Relaxed structures: InOBr on PtSeS

In the stack, the two sheets are strained by up to about 3% to share a cell.

The stack (Br12In12O12Pt8S8Se8), relaxed in r2SCAN+rVV10:
60
Lattice="7.2395 0 0 -3.6198 12.3375 0 0 0 25.8612" pbc="T T F"
Se 1.809 1.016 6.994
Se 5.429 1.016 6.994
Se 0 4.1 6.991
Se 3.62 4.1 6.991
Se -1.811 7.184 6.988
Se 1.809 7.184 6.988
Se 0.001 10.271 6.991
Se 3.62 10.271 6.991
Pt 0 0 8.357
Pt 3.619 0 8.357
Pt 1.81 3.085 8.357
Pt 5.429 3.085 8.357
Pt 0 6.171 8.35
Pt 3.619 6.171 8.35
Pt -1.809 9.253 8.352
Pt 1.81 9.253 8.352
S 0.001 2.069 9.595
S 3.62 2.069 9.595
S 1.808 5.156 9.576
S 5.427 5.156 9.576
S 0.003 8.237 9.585
S 3.623 8.237 9.585
S -1.811 11.314 9.582
S 1.809 11.314 9.582
Br 2.123 0.176 12.961
Br 5.742 0.176 12.961
Br 2.124 4.277 12.964
Br 5.744 4.277 12.964
Br -1.506 8.395 12.953
Br 2.114 8.395 12.953
In 0.31 0.172 14.923
In 3.93 0.172 14.923
In 0.31 4.282 14.924
In 3.93 4.282 14.924
In 0.31 8.394 14.919
In 3.93 8.394 14.919
O 0.31 2.226 15.573
O 3.93 2.226 15.573
O 0.309 6.339 15.57
O 3.929 6.339 15.57
O 0.31 10.451 15.569
O 3.93 10.451 15.569
O 2.12 0.17 16.246
O 5.739 0.17 16.246
O 2.119 4.282 16.247
O 5.739 4.282 16.247
O -1.499 8.395 16.244
O 2.121 8.395 16.244
In 2.119 2.226 16.892
In 5.739 2.226 16.892
In -1.5 6.339 16.892
In 2.119 6.339 16.892
In -1.499 10.451 16.891
In 2.121 10.451 16.891
Br 0.31 2.226 18.856
Br 3.93 2.226 18.856
Br 0.31 6.339 18.855
Br 3.929 6.339 18.855
Br 0.31 10.452 18.855
Br 3.93 10.452 18.855
